Relaxed structures: P4/nmm LaOCl(001) on I-42m Cu2CdGeSe4(001)

2 cells of LaOCl(001) on 1 of Cu2CdGeSe4(001), with [1-10] along [100]; the film is strained by −0.7% and −0.7% in the plane and +1.1% along its normal. The learned potential PET-MAD placed the film on the substrate, for up to three pairs of terminations. DFT then relaxed up to 6 Å on each side of the interface, with the rest of the substrate held and the rest of the film rigid, and the same atoms of each slab alone.

The interface (4 Cd, 12 Cl, 8 Cu, 4 Ge, 12 La, 12 O and 16 Se atoms), relaxed in r2SCAN+rVV10:
68
Lattice="5.754 0 0 0 5.754 0 0 0 56" pbc="T T F"
Cu 2.879 0.012 7.491
Se 4.601 1.435 7.547
Se 1.166 4.33 7.545
Cd 2.874 2.876 8.999
Ge 5.753 5.752 9.073
Se 1.338 1.329 10.561
Se 4.413 4.424 10.56
Cu 2.877 0 11.81
Cu 0 2.877 11.81
Se 4.204 1.55 13.074
Se 1.55 4.204 13.074
Cd 0 0 14.569
Ge 2.877 2.877 14.569
Se 1.55 1.55 16.065
Se 4.204 4.204 16.065
Cu 2.877 0 17.329
Cu 0 2.877 17.329
Se 4.427 1.327 18.592
Se 1.327 4.427 18.592
Ge 0 0 20.088
Cd 2.877 2.877 20.088
Se 1.327 1.327 21.584
Se 4.427 4.427 21.584
Cu 0.002 2.879 22.832
Cu 2.879 0.001 22.852
Se 4.208 1.566 24.09
Se 1.552 4.188 24.091
Cd 0.003 0 25.577
Ge 2.88 2.876 25.605
Se 1.69 1.403 27.066
Se 4.072 4.348 27.066
Cu 0.004 2.876 27.516
Cl 4.415 1.42 29.341
Cl 1.349 4.333 29.341
La 1.442 1.44 30.698
La 4.321 4.314 30.697
O 0.005 0 31.937
O 2.882 0 31.91
O 0.005 2.877 31.932
O 2.883 2.877 31.91
La 4.321 1.438 33.151
La 1.442 4.317 33.151
Cl 1.444 1.438 34.488
Cl 4.321 4.315 34.488
Cl 4.32 1.438 36.311
Cl 1.443 4.314 36.311
La 1.442 1.438 37.653
La 4.319 4.315 37.653
O 0.002 0 38.88
O 2.881 0.001 38.88
O 0.004 2.878 38.88
O 2.879 2.877 38.88
La 4.32 1.44 40.108
La 1.443 4.317 40.108
Cl 1.444 1.438 41.451
Cl 4.321 4.315 41.451
Cl 4.32 1.438 43.273
Cl 1.443 4.314 43.273
La 1.444 1.439 44.631
La 4.321 4.316 44.631
O 0.007 0 45.853
O 0.007 2.876 45.856
O 2.884 2.877 45.853
O 2.884 5.753 45.856
La 4.322 1.441 47.081
La 1.445 4.318 47.081
Cl 1.444 1.435 48.506
Cl 4.321 4.312 48.506

The strained slab of P4/nmm LaOCl(001) alone (12 Cl, 12 La and 12 O atoms), relaxed in r2SCAN+rVV10:
36
Lattice="5.754 0 0 0 5.754 0 0 0 33.6" pbc="T T F"
Cl 4.321 1.438 7.2
Cl 1.444 4.315 7.2
La 1.444 1.44 8.61
La 4.321 4.317 8.61
O 0.005 0 9.838
O 2.882 0 9.838
O 0.005 2.877 9.838
O 2.882 2.877 9.838
La 4.321 1.439 11.065
La 1.444 4.316 11.065
Cl 1.444 1.438 12.409
Cl 4.321 4.315 12.409
Cl 4.32 1.437 14.232
Cl 1.443 4.314 14.232
La 1.442 1.438 15.574
La 4.319 4.315 15.574
O 0.002 0 16.801
O 2.881 0.001 16.801
O 0.004 2.878 16.801
O 2.879 2.877 16.801
La 4.32 1.44 18.029
La 1.443 4.317 18.029
Cl 1.444 1.438 19.372
Cl 4.321 4.315 19.372
Cl 4.32 1.437 21.194
Cl 1.443 4.314 21.194
La 1.444 1.439 22.552
La 4.321 4.316 22.552
O 0.007 0 23.774
O 0.007 2.876 23.777
O 2.884 2.877 23.774
O 2.884 5.753 23.777
La 4.322 1.441 25.002
La 1.445 4.318 25.002
Cl 1.444 1.434 26.427
Cl 4.321 4.311 26.427
